Relaxed point defects in CuVO3 (R-3)

Each is one defect in a periodic cell, named by the atoms that it adds and removes. Nearby atoms may have rearranged, and its site needn't be the most stable one. Unless it was free, the lattice is the bulk crystal's, which may come from another functional.

Y in place of one V atom (Cu16O48V15Y, charge -2), loosely relaxed in r2SCAN:
80
Lattice="-4.9287 -8.5367 0 -9.8574 0 0 -4.9287 -2.8456 -9.3726" pbc="T T T"
V -14.785 -8.541 -9.055
V -9.826 -8.539 -9.08
V -12.331 -4.301 -9.08
V -7.407 -4.241 -9.077
O -8.91 -9.861 -8.285
O -13.841 -9.837 -8.28
O -16.381 -8.702 -8.283
O -11.433 -8.672 -8.305
O -14.13 -7.071 -8.292
O -9.173 -7.064 -8.31
O -11.386 -5.596 -8.298
O -6.488 -5.568 -8.306
O -13.935 -4.431 -8.282
O -9.004 -4.412 -8.301
O -11.647 -2.835 -8.315
O -6.716 -2.788 -8.285
Cu -12.313 -7.129 -7.377
Cu -7.387 -7.101 -7.376
Cu -9.876 -2.847 -7.377
Cu -4.926 -2.848 -7.318
Cu -17.266 -9.989 -6.685
Cu -12.298 -9.956 -6.683
Cu -14.801 -5.667 -6.686
Cu -9.858 -5.694 -6.688
O -15.487 -9.98 -5.79
O -10.483 -9.9 -5.798
O -13.189 -8.414 -5.792
O -8.215 -8.345 -5.818
O -15.689 -7.208 -5.794
O -10.782 -7.231 -5.775
O -12.98 -5.789 -5.81
O -8.066 -5.722 -5.769
O -10.726 -4.117 -5.775
O -5.907 -4.125 -5.805
O -13.194 -3.052 -5.803
O -8.38 -2.937 -5.814
V -14.791 -8.536 -5.007
V -9.773 -8.514 -4.985
V -12.342 -4.356 -4.984
V -7.458 -4.202 -4.983
V -12.277 -7.171 -4.42
V -7.373 -7.045 -4.422
V -9.932 -2.861 -4.42
Y -4.93 -2.85 -4.153
O -8.946 -7.096 -3.67
O -11.527 -5.775 -3.684
O -9.099 -4.201 -3.673
O -11.408 -8.473 -3.627
O -6.441 -8.372 -3.642
O -13.89 -7.309 -3.638
O -6.667 -5.642 -3.637
O -11.492 -2.949 -3.626
O -9.243 -1.386 -3.649
O -9.103 -9.524 -3.518
O -13.549 -4.426 -3.511
O -6.92 -3.12 -3.51
Cu -4.908 -5.77 -2.675
Cu -7.477 -1.401 -2.671
Cu -2.406 -1.357 -2.67
Cu -9.86 -5.691 -2.627
Cu -14.784 -8.536 -2.023
Cu -9.862 -8.476 -1.974
Cu -12.263 -4.293 -1.971
Cu -7.442 -4.305 -1.971
O -12.993 -8.594 -1.073
O -10.698 -6.977 -1.057
O -5.773 -6.955 -1.077
O -8.314 -5.776 -1.053
O -5.553 -4.316 -1.09
O -3.346 -2.653 -1.098
O -5.886 -1.572 -1.095
O -10.805 -1.522 -1.079
O -8.054 -8.54 -1.041
O -13.221 -5.828 -1.046
O -10.551 -4.316 -1.047
O -8.293 -2.699 -1.048
V -12.313 -7.144 -0.274
V -7.368 -7.09 -0.271
V -9.889 -2.832 -0.272
V -4.924 -2.846 -0.291

Y in place of one V atom (Cu16O48V15Y), loosely relaxed in r2SCAN:
80
Lattice="-4.9287 -8.5367 0 -9.8574 0 0 -4.9287 -2.8456 -9.3726" pbc="T T T"
V -9.819 -8.533 -9.055
V -12.344 -4.314 -9.074
V -7.406 -4.243 -9.058
V -14.785 -8.567 -9.047
O -13.85 -9.853 -8.281
O -8.911 -9.874 -8.289
O -16.384 -8.721 -8.297
O -11.434 -8.68 -8.296
O -14.143 -7.087 -8.309
O -9.17 -7.071 -8.28
O -11.391 -5.598 -8.297
O -6.481 -5.573 -8.302
O -13.942 -4.443 -8.291
O -9.001 -4.415 -8.29
O -11.664 -2.842 -8.321
O -6.701 -2.787 -8.281
Cu -12.325 -7.134 -7.376
Cu -7.382 -7.12 -7.369
Cu -9.889 -2.845 -7.371
Cu -4.927 -2.865 -7.281
Cu -17.274 -10.001 -6.702
Cu -12.288 -9.967 -6.69
Cu -14.817 -5.667 -6.705
Cu -9.86 -5.706 -6.681
O -15.509 -9.992 -5.797
O -10.476 -9.912 -5.768
O -13.19 -8.434 -5.794
O -8.212 -8.359 -5.816
O -10.782 -7.252 -5.777
O -15.702 -7.208 -5.801
O -13.003 -5.807 -5.838
O -8.065 -5.723 -5.76
O -10.748 -4.121 -5.797
O -5.912 -4.122 -5.782
O -13.218 -3.064 -5.8
O -8.386 -2.93 -5.819
V -14.803 -8.543 -5.02
V -9.761 -8.516 -4.996
V -12.363 -4.386 -5.016
V -7.473 -4.193 -4.994
V -12.272 -7.213 -4.417
V -7.372 -7.031 -4.405
V -9.968 -2.87 -4.42
Y -4.933 -2.853 -4.102
O -8.949 -7.095 -3.663
O -11.537 -5.795 -3.716
O -9.121 -4.211 -3.701
O -9.276 -1.402 -3.658
O -11.397 -8.494 -3.602
O -6.435 -8.364 -3.644
O -13.887 -7.337 -3.648
O -6.674 -5.632 -3.605
O -11.524 -2.98 -3.615
O -9.068 -9.521 -3.482
O -13.568 -4.472 -3.501
O -6.949 -3.112 -3.486
Cu -4.903 -5.807 -2.661
Cu -7.516 -1.41 -2.662
Cu -2.391 -1.356 -2.655
Cu -9.881 -5.665 -2.634
Cu -14.789 -8.542 -2.031
Cu -9.86 -8.474 -2.009
Cu -12.267 -4.305 -2.022
Cu -7.435 -4.341 -2.004
O -12.989 -8.612 -1.096
O -10.69 -6.994 -1.074
O -5.762 -6.953 -1.086
O -10.569 -4.327 -1.072
O -5.545 -4.317 -1.07
O -8.3 -2.724 -1.055
O -3.346 -2.659 -1.082
O -5.874 -1.58 -1.098
O -10.813 -1.531 -1.094
O -8.049 -8.538 -1.029
O -13.209 -5.83 -1.045
O -8.303 -5.774 -1.043
V -12.31 -7.16 -0.296
V -7.348 -7.088 -0.286
V -9.901 -2.852 -0.299
V -4.925 -2.84 -0.293

Y in place of one V atom (Cu16O48V15Y, charge -1, atomic moments summing to 1.1 μB), loosely relaxed in r2SCAN:
80
Lattice="-4.9287 -8.5367 0 -9.8574 0 0 -4.9287 -2.8456 -9.3726" pbc="T T T"
V -9.826 -8.535 -9.069
V -12.338 -4.301 -9.075
V -7.409 -4.235 -9.068
V -14.786 -8.548 -9.048
O -8.915 -9.862 -8.287
O -13.846 -9.84 -8.281
O -16.382 -8.707 -8.286
O -11.437 -8.67 -8.301
O -14.137 -7.074 -8.298
O -9.174 -7.062 -8.299
O -11.39 -5.592 -8.295
O -6.488 -5.563 -8.306
O -13.94 -4.431 -8.284
O -9.005 -4.409 -8.297
O -11.656 -2.833 -8.312
O -6.711 -2.782 -8.287
Cu -12.321 -7.127 -7.374
Cu -7.384 -7.103 -7.377
Cu -9.88 -2.841 -7.372
Cu -4.926 -2.848 -7.305
Cu -17.267 -9.993 -6.689
Cu -12.29 -9.957 -6.685
Cu -14.805 -5.667 -6.692
Cu -9.856 -5.696 -6.688
O -15.492 -9.985 -5.787
O -10.476 -9.902 -5.783
O -13.184 -8.418 -5.789
O -8.21 -8.351 -5.818
O -15.691 -7.208 -5.796
O -10.779 -7.235 -5.776
O -12.986 -5.792 -5.814
O -8.061 -5.721 -5.77
O -10.729 -4.116 -5.785
O -5.903 -4.119 -5.798
O -13.199 -3.055 -5.795
O -8.38 -2.93 -5.815
V -14.791 -8.536 -5.012
V -9.764 -8.508 -4.993
V -12.341 -4.363 -4.999
V -7.46 -4.198 -4.992
V -12.27 -7.185 -4.415
V -7.367 -7.036 -4.417
V -9.938 -2.861 -4.416
Y -4.925 -2.849 -4.13
O -8.943 -7.094 -3.672
O -11.523 -5.778 -3.694
O -9.104 -4.203 -3.684
O -11.396 -8.478 -3.613
O -6.433 -8.364 -3.642
O -13.883 -7.318 -3.639
O -6.666 -5.633 -3.629
O -11.501 -2.965 -3.613
O -9.251 -1.391 -3.647
O -9.084 -9.522 -3.495
O -13.551 -4.443 -3.491
O -6.926 -3.113 -3.505
Cu -4.907 -5.785 -2.666
Cu -7.488 -1.404 -2.664
Cu -2.396 -1.349 -2.664
Cu -9.863 -5.68 -2.628
Cu -14.783 -8.533 -2.022
Cu -9.861 -8.477 -1.994
Cu -12.262 -4.294 -2.008
Cu -7.44 -4.312 -1.991
O -12.99 -8.598 -1.083
O -10.69 -6.985 -1.069
O -5.766 -6.946 -1.084
O -8.314 -5.766 -1.053
O -10.57 -4.319 -1.055
O -5.555 -4.31 -1.085
O -3.349 -2.651 -1.094
O -5.884 -1.571 -1.096
O -10.813 -1.521 -1.091
O -8.055 -8.534 -1.039
O -13.209 -5.817 -1.044
O -8.298 -2.706 -1.049
V -12.31 -7.149 -0.281
V -7.36 -7.081 -0.28
V -9.896 -2.83 -0.283
V -4.928 -2.843 -0.292

Sc in place of one V atom (Cu38O114ScV37, charge -2), relaxed in r2SCAN:
190
Lattice="7.393 9.9595 4.6863 12.3217 -1.4228 -4.6863 -4.9287 11.3823 -4.6863" pbc="T T T"
O 8.245 8.38 -8.298
O 5.598 10.012 -8.298
O 8.334 11.49 -8.298
Cu 7.392 9.96 -7.362
Cu 7.392 7.103 -6.689
Cu 4.919 11.389 -6.686
Cu 9.866 11.389 -6.686
O 8.992 4.396 -5.77
O 11.409 5.537 -5.786
O 6.466 5.572 -5.771
O 9.224 7.031 -5.779
O 1.554 8.695 -5.787
O 6.446 8.652 -5.818
O 3.941 9.84 -5.777
O 8.998 9.795 -5.816
O 1.774 11.359 -5.769
O 6.734 11.436 -5.815
O 11.656 11.351 -5.77
O 4.056 12.959 -5.771
O 9.014 13.012 -5.779
O 11.413 14.128 -5.768
O 9.215 15.651 -5.785
O 4.243 7.042 -5.719
O 11.495 8.691 -5.719
O 6.44 14.15 -5.718
V 12.334 4.247 -4.985
V 7.393 4.271 -4.983
V -0.025 8.539 -4.986
V 9.833 8.504 -4.961
V 4.911 8.574 -4.961
V 2.466 12.806 -4.984
V 7.433 12.807 -4.961
V 12.321 12.805 -4.983
V 9.871 17.097 -4.985
V 12.329 1.415 -4.391
V 4.916 5.698 -4.392
V 9.885 5.663 -4.4
V 2.424 9.95 -4.4
V 12.32 9.948 -4.391
V -2.478 9.958 -4.391
Sc 7.392 9.959 -4.371
V 4.938 14.237 -4.392
V 9.866 14.27 -4.399
V 12.325 18.51 -4.392
O 8.328 0.12 -3.616
O 10.725 1.276 -3.623
O 8.063 2.877 -3.608
O 13.001 2.869 -3.613
O 10.811 4.338 -3.629
O 5.869 4.373 -3.626
O 3.323 5.509 -3.59
O 8.281 5.52 -3.615
O 13.199 5.51 -3.606
O 5.602 7.113 -3.599
O 10.632 7.06 -3.641
O 0.634 7.157 -3.608
O 8.547 8.531 -3.562
O -1.555 8.649 -3.614
O 3.26 8.606 -3.641
O 13.28 8.663 -3.591
O 5.576 9.675 -3.561
O 0.813 9.811 -3.628
O 10.752 9.834 -3.597
O -1.796 11.416 -3.623
O 3.102 11.411 -3.616
O 12.992 11.436 -3.626
O 8.052 11.676 -3.564
O 0.922 12.922 -3.608
O 5.821 12.934 -3.599
O 10.792 12.951 -3.617
O -1.598 14.071 -3.614
O 3.315 14.073 -3.625
O 13.191 14.082 -3.607
O 8.285 14.217 -3.638
O 5.571 15.71 -3.591
O 10.553 15.734 -3.629
O 15.447 15.691 -3.616
O 8.343 17.216 -3.607
O 13.247 17.189 -3.625
O 10.73 18.364 -3.613
Cu 4.931 2.848 -2.694
Cu 9.861 2.843 -2.673
Cu 14.799 2.855 -2.694
Cu -2.466 7.099 -2.693
Cu 2.424 7.09 -2.682
Cu 7.413 7.107 -2.706
Cu 12.361 7.095 -2.683
Cu -0.007 11.382 -2.672
Cu 4.911 11.371 -2.706
Cu 9.852 11.406 -2.707
Cu 14.782 11.386 -2.694
Cu 2.462 15.65 -2.694
Cu 7.389 15.7 -2.682
Cu 12.323 15.659 -2.673
Cu 9.843 19.93 -2.695
Cu 4.916 0.003 -2.007
Cu 2.472 4.257 -1.997
Cu 7.392 4.267 -2.003
Cu 12.327 4.255 -1.989
Cu -0.016 8.54 -1.989
Cu 4.901 8.506 -1.997
Cu 9.898 8.53 -1.996
Cu 14.793 8.55 -1.997
Cu 2.463 12.808 -2.004
Cu 7.38 12.846 -1.998
Cu 12.324 12.806 -2.003
Cu 17.255 12.793 -2.007
Cu 0.007 17.084 -2.007
Cu 4.915 17.074 -1.997
Cu 9.868 17.086 -1.988
O 4.063 1.58 -1.084
O 1.537 2.725 -1.079
O 6.452 2.732 -1.078
O -0.649 4.207 -1.086
O 4.269 4.231 -1.078
O 9.185 4.249 -1.081
O 1.617 5.841 -1.082
O 6.537 5.848 -1.082
O 11.47 5.844 -1.061
O 16.397 5.874 -1.088
O 4.007 7.009 -1.076
O 8.941 7.004 -1.055
O 13.85 7.019 -1.081
O 1.788 8.49 -1.059
O 6.75 8.495 -1.08
O 11.642 8.505 -1.076
O 16.587 8.507 -1.079
O 4.058 10.099 -1.056
O 8.983 10.139 -1.081
O 13.917 10.121 -1.079
O 1.55 11.265 -1.082
O 6.444 11.251 -1.081
O 11.382 11.276 -1.082
O 16.317 11.267 -1.083
O 4.259 12.759 -1.081
O 9.18 12.78 -1.056
O 14.123 12.76 -1.078
O 1.604 14.389 -1.079
O 6.53 14.369 -1.077
O 11.444 14.37 -1.083
O 3.993 15.531 -1.078
O 8.922 15.551 -1.059
O 1.799 17.035 -1.084
O 6.713 17.024 -1.081
O 4.055 18.651 -1.081
O 6.43 19.802 -1.086
V 2.468 1.417 -0.297
V 4.939 5.692 -0.3
V 9.863 5.689 -0.289
V 2.458 9.958 -0.29
V 7.392 9.961 -0.301
V 12.317 9.97 -0.3
V 17.256 9.968 -0.297
V 4.924 14.221 -0.3
V 9.858 14.236 -0.289
V 2.456 18.497 -0.299
V 4.931 2.845 0.292
V 2.47 7.113 0.295
V 7.401 7.12 0.289
V 12.32 7.123 0.294
V 4.927 11.373 0.289
V 9.847 11.39 0.289
V 14.785 11.388 0.291
V 2.46 15.648 0.291
V 7.386 15.647 0.294
O 5.598 4.31 1.068
O 3.411 5.805 1.071
O 8.322 5.812 1.08
O 5.8 6.961 1.071
O 10.728 6.967 1.084
O 3.132 8.569 1.083
O 8.06 8.582 1.078
O 12.982 8.592 1.07
O 5.864 10.072 1.079
O 10.785 10.083 1.07
O 3.333 11.23 1.081
O 8.252 11.228 1.08
O 13.183 11.232 1.069
O 5.59 12.839 1.069
O 10.521 12.841 1.079
O 3.395 14.339 1.067
O 8.317 14.346 1.083
O 5.783 15.486 1.071
Cu 4.932 8.54 1.996
Cu 9.854 8.542 1.997
Cu 7.39 12.804 1.997
Cu 7.394 9.96 2.683
O 6.462 8.428 3.606
O 9.186 9.92 3.608
O 6.532 11.535 3.606

Sc in place of one V atom (Cu38O114ScV37), relaxed in r2SCAN:
190
Lattice="7.393 9.9595 4.6863 12.3217 -1.4228 -4.6863 -4.9287 11.3823 -4.6863" pbc="T T T"
O 8.244 8.381 -8.288
O 5.596 10.009 -8.287
O 8.332 11.489 -8.285
Cu 7.39 9.959 -7.331
Cu 7.389 7.106 -6.688
Cu 4.925 11.39 -6.684
Cu 9.865 11.387 -6.688
O 8.996 4.399 -5.771
O 11.409 5.536 -5.78
O 6.465 5.576 -5.767
O 9.212 7.035 -5.781
O 1.552 8.698 -5.785
O 6.451 8.663 -5.793
O 3.95 9.85 -5.778
O 8.99 9.798 -5.795
O 1.773 11.354 -5.774
O 6.739 11.431 -5.79
O 11.654 11.351 -5.77
O 4.057 12.961 -5.769
O 9.014 13.006 -5.775
O 11.407 14.132 -5.77
O 9.216 15.653 -5.78
O 4.245 7.053 -5.72
O 11.488 8.687 -5.729
O 6.447 14.149 -5.719
V 12.34 4.243 -4.988
V 7.395 4.271 -4.987
V -0.031 8.536 -4.99
V 9.837 8.498 -4.973
V 4.902 8.578 -4.969
V 2.462 12.804 -4.99
V 7.436 12.817 -4.967
V 12.32 12.809 -4.988
V 9.869 17.105 -4.987
V 12.328 1.41 -4.379
V 4.918 5.698 -4.384
V 9.891 5.651 -4.392
V 2.411 9.949 -4.394
V -2.482 9.959 -4.382
V 12.323 9.952 -4.388
V 4.931 14.239 -4.385
V 9.868 14.282 -4.39
V 12.326 18.511 -4.38
Sc 7.396 9.961 -4.331
O 8.322 0.121 -3.616
O 10.724 1.271 -3.61
O 8.06 2.877 -3.61
O 13.003 2.87 -3.61
O 10.814 4.336 -3.618
O 5.872 4.378 -3.62
O 3.327 5.518 -3.587
O 8.285 5.513 -3.613
O 13.203 5.509 -3.602
O 5.6 7.121 -3.593
O 10.635 7.06 -3.649
O 0.63 7.156 -3.602
O -1.557 8.645 -3.614
O 3.255 8.601 -3.649
O 13.275 8.662 -3.593
O 0.809 9.809 -3.621
O 10.751 9.826 -3.599
O -1.8 11.417 -3.616
O 3.092 11.411 -3.618
O 12.988 11.436 -3.624
O 0.92 12.923 -3.611
O 5.824 12.937 -3.596
O 10.794 12.959 -3.616
O -1.597 14.075 -3.612
O 3.313 14.071 -3.62
O 13.192 14.08 -3.608
O 8.28 14.223 -3.64
O 5.572 15.707 -3.59
O 10.55 15.739 -3.617
O 15.448 15.685 -3.616
O 8.339 17.22 -3.605
O 13.249 17.189 -3.614
O 10.726 18.366 -3.608
O 8.549 8.513 -3.53
O 5.562 9.683 -3.527
O 8.062 11.687 -3.526
Cu 4.931 2.85 -2.692
Cu 9.859 2.841 -2.67
Cu 14.798 2.86 -2.688
Cu -2.462 7.102 -2.687
Cu 2.426 7.097 -2.674
Cu 7.408 7.096 -2.695
Cu 12.361 7.096 -2.679
Cu -0.008 11.388 -2.671
Cu 4.902 11.383 -2.701
Cu 9.864 11.413 -2.7
Cu 14.782 11.387 -2.695
Cu 2.461 15.653 -2.691
Cu 7.39 15.705 -2.674
Cu 12.325 15.66 -2.67
Cu 9.84 19.932 -2.692
Cu 4.911 0.004 -2.01
Cu 2.471 4.254 -1.994
Cu 7.398 4.264 -2.005
Cu 12.328 4.257 -1.989
Cu -0.015 8.531 -1.987
Cu 4.905 8.486 -2.023
Cu 9.911 8.541 -2.024
Cu 14.794 8.552 -1.995
Cu 2.456 12.801 -2.004
Cu 12.323 12.812 -2.002
Cu 17.254 12.79 -2.008
Cu 7.363 12.851 -2.018
Cu 0.009 17.086 -2.008
Cu 4.911 17.072 -1.995
Cu 9.865 17.087 -1.986
O 4.06 1.584 -1.082
O 1.534 2.724 -1.07
O 6.454 2.733 -1.08
O -0.649 4.208 -1.082
O 4.272 4.238 -1.082
O 9.186 4.246 -1.08
O 1.621 5.843 -1.083
O 11.468 5.846 -1.062
O 6.543 5.858 -1.09
O 16.395 5.873 -1.082
O 4.018 7.022 -1.069
O 8.947 7.005 -1.052
O 13.846 7.024 -1.081
O 1.791 8.488 -1.059
O 6.753 8.498 -1.073
O 11.627 8.509 -1.074
O 16.588 8.506 -1.071
O 4.056 10.092 -1.054
O 8.981 10.139 -1.076
O 13.908 10.123 -1.086
O 6.449 11.249 -1.075
O 1.546 11.265 -1.079
O 11.37 11.279 -1.091
O 16.315 11.266 -1.081
O 4.266 12.747 -1.093
O 14.123 12.765 -1.08
O 1.6 14.388 -1.083
O 6.536 14.357 -1.074
O 11.446 14.379 -1.081
O 3.997 15.523 -1.083
O 8.921 15.554 -1.055
O 1.802 17.034 -1.081
O 6.712 17.02 -1.083
O 4.053 18.652 -1.075
O 6.431 19.802 -1.083
O 9.177 12.789 -1.048
V 2.467 1.415 -0.297
V 4.946 5.693 -0.306
V 9.864 5.69 -0.292
V 2.459 9.956 -0.293
V 7.394 9.962 -0.3
V 12.312 9.976 -0.308
V 17.254 9.968 -0.296
V 4.922 14.214 -0.307
V 9.858 14.242 -0.29
V 2.455 18.497 -0.298
V 4.928 2.848 0.295
V 2.471 7.117 0.303
V 7.406 7.124 0.301
V 12.314 7.122 0.301
V 4.925 11.368 0.298
V 9.844 11.396 0.301
V 14.781 11.387 0.293
V 2.461 15.647 0.294
V 7.389 15.646 0.305
O 5.599 4.316 1.064
O 3.414 5.807 1.067
O 8.324 5.81 1.082
O 5.806 6.962 1.075
O 10.724 6.965 1.089
O 3.13 8.572 1.09
O 8.063 8.583 1.086
O 12.976 8.595 1.065
O 5.862 10.069 1.084
O 10.782 10.088 1.072
O 3.331 11.228 1.083
O 8.249 11.231 1.086
O 13.176 11.233 1.064
O 5.587 12.834 1.072
O 10.521 12.846 1.084
O 3.398 14.333 1.062
O 8.319 14.348 1.091
O 5.782 15.482 1.069
Cu 4.93 8.538 2.004
Cu 9.857 8.544 2.004
Cu 7.387 12.806 2.006
Cu 7.391 9.96 2.685
O 6.46 8.428 3.614
O 9.185 9.919 3.613
O 6.532 11.534 3.615

Sc in place of one V atom (Cu38O114ScV37, charge -1, atomic moments summing to 1.1 μB), relaxed in r2SCAN:
190
Lattice="7.393 9.9595 4.6863 12.3217 -1.4228 -4.6863 -4.9287 11.3823 -4.6863" pbc="T T T"
O 8.247 8.381 -8.293
O 5.597 10.011 -8.292
O 8.334 11.491 -8.289
Cu 7.392 9.96 -7.347
Cu 7.389 7.105 -6.69
Cu 4.923 11.391 -6.686
Cu 9.866 11.386 -6.686
O 8.993 4.399 -5.772
O 11.405 5.535 -5.784
O 6.461 5.571 -5.775
O 9.211 7.039 -5.78
O 1.554 8.7 -5.786
O 6.451 8.659 -5.8
O 3.953 9.846 -5.778
O 8.991 9.796 -5.799
O 11.66 11.349 -5.775
O 1.776 11.356 -5.774
O 6.737 11.43 -5.797
O 4.057 12.964 -5.776
O 9.013 13 -5.777
O 11.41 14.129 -5.773
O 9.218 15.649 -5.781
O 4.244 7.05 -5.725
O 11.488 8.688 -5.73
O 6.449 14.146 -5.725
V 12.338 4.245 -4.988
V 7.391 4.269 -4.993
V -0.029 8.537 -4.989
V 9.84 8.499 -4.97
V 4.906 8.573 -4.967
V 2.464 12.807 -4.994
V 7.433 12.812 -4.967
V 12.323 12.808 -4.994
V 9.872 17.102 -4.987
V 12.329 1.412 -4.385
V 4.916 5.696 -4.393
V 9.888 5.657 -4.398
V -2.478 9.96 -4.388
V 2.419 9.95 -4.398
V 12.323 9.951 -4.394
V 4.933 14.237 -4.393
V 9.867 14.275 -4.397
V 12.327 18.511 -4.387
Sc 7.395 9.961 -4.346
O 10.632 7.064 -3.652
O 8.322 0.118 -3.619
O 10.725 1.271 -3.616
O 8.06 2.876 -3.614
O 13.002 2.871 -3.613
O 10.811 4.339 -3.622
O 5.869 4.376 -3.627
O 3.326 5.522 -3.594
O 8.28 5.517 -3.619
O 13.201 5.512 -3.606
O 5.6 7.114 -3.602
O 0.635 7.156 -3.607
O -1.553 8.648 -3.615
O 3.262 8.603 -3.649
O 13.269 8.659 -3.599
O 0.815 9.812 -3.624
O 10.754 9.83 -3.602
O -1.799 11.42 -3.619
O 3.101 11.413 -3.622
O 12.992 11.434 -3.63
O 0.924 12.924 -3.615
O 5.822 12.936 -3.604
O 10.796 12.952 -3.62
O -1.596 14.077 -3.618
O 3.316 14.074 -3.626
O 13.193 14.08 -3.613
O 8.281 14.217 -3.645
O 5.579 15.702 -3.598
O 10.552 15.733 -3.623
O 15.451 15.689 -3.618
O 8.34 17.216 -3.607
O 13.252 17.192 -3.618
O 10.728 18.364 -3.612
O 8.546 8.525 -3.532
O 5.574 9.678 -3.534
O 8.06 11.677 -3.531
Cu 4.933 2.849 -2.696
Cu 9.859 2.841 -2.676
Cu 14.798 2.855 -2.69
Cu -2.465 7.101 -2.691
Cu 2.431 7.096 -2.672
Cu 7.409 7.097 -2.704
Cu 12.355 7.103 -2.672
Cu -0.005 11.386 -2.677
Cu 4.905 11.378 -2.704
Cu 9.863 11.409 -2.703
Cu 14.782 11.387 -2.697
Cu 2.46 15.652 -2.691
Cu 7.387 15.695 -2.671
Cu 12.324 15.658 -2.676
Cu 9.843 19.93 -2.693
Cu 4.916 0.002 -2.013
Cu 2.471 4.255 -1.997
Cu 7.397 4.266 -2.014
Cu 12.331 4.258 -1.991
Cu -0.016 8.534 -1.991
Cu 4.912 8.499 -2.02
Cu 9.9 8.543 -2.024
Cu 14.796 8.55 -1.998
Cu 2.46 12.806 -2.014
Cu 7.367 12.839 -2.019
Cu 12.323 12.811 -2.013
Cu 17.254 12.795 -2.01
Cu 0.007 17.085 -2.011
Cu 4.913 17.077 -1.999
Cu 9.864 17.088 -1.989
O 4.063 1.582 -1.087
O 1.535 2.726 -1.074
O 6.453 2.733 -1.086
O -0.649 4.208 -1.085
O 4.273 4.239 -1.086
O 9.186 4.246 -1.082
O 1.621 5.841 -1.081
O 11.47 5.846 -1.066
O 6.547 5.855 -1.093
O 16.396 5.873 -1.087
O 4.021 7.023 -1.073
O 8.948 7.003 -1.052
O 13.849 7.023 -1.079
O 1.79 8.488 -1.065
O 6.754 8.496 -1.083
O 11.622 8.509 -1.076
O 16.59 8.506 -1.075
O 4.054 10.096 -1.054
O 8.982 10.142 -1.084
O 13.908 10.12 -1.089
O 6.444 11.249 -1.085
O 1.547 11.265 -1.082
O 11.374 11.281 -1.093
O 16.316 11.267 -1.085
O 4.258 12.751 -1.09
O 9.179 12.787 -1.051
O 14.122 12.761 -1.085
O 1.603 14.392 -1.087
O 6.536 14.354 -1.078
O 11.445 14.374 -1.082
O 4 15.527 -1.084
O 8.92 15.552 -1.062
O 1.802 17.036 -1.085
O 6.711 17.021 -1.081
O 4.056 18.655 -1.077
O 6.432 19.803 -1.087
V 2.47 1.417 -0.298
V 4.95 5.693 -0.307
V 9.868 5.686 -0.29
V 2.453 9.954 -0.29
V 7.393 9.962 -0.3
V 12.311 9.977 -0.309
V 17.255 9.969 -0.298
V 4.921 14.214 -0.306
V 9.858 14.243 -0.289
V 2.457 18.499 -0.3
V 4.93 2.849 0.287
V 2.471 7.113 0.3
V 7.411 7.122 0.293
V 12.319 7.121 0.3
V 4.922 11.366 0.292
V 9.843 11.398 0.294
V 14.783 11.385 0.286
V 7.387 15.647 0.301
V 2.464 15.651 0.288
O 5.6 4.316 1.061
O 3.414 5.808 1.068
O 8.326 5.811 1.081
O 5.809 6.963 1.068
O 10.729 6.96 1.088
O 3.126 8.572 1.087
O 8.067 8.584 1.079
O 12.977 8.593 1.065
O 5.862 10.068 1.079
O 10.78 10.088 1.066
O 3.331 11.226 1.083
O 8.249 11.234 1.081
O 13.177 11.23 1.062
O 5.588 12.832 1.066
O 10.52 12.845 1.082
O 3.398 14.336 1.062
O 8.322 14.351 1.089
O 5.785 15.482 1.069
Cu 4.932 8.535 1.999
Cu 9.859 8.545 2
Cu 7.385 12.807 2.003
Cu 7.393 9.961 2.684
O 6.461 8.429 3.609
O 9.185 9.921 3.611
O 6.533 11.535 3.61
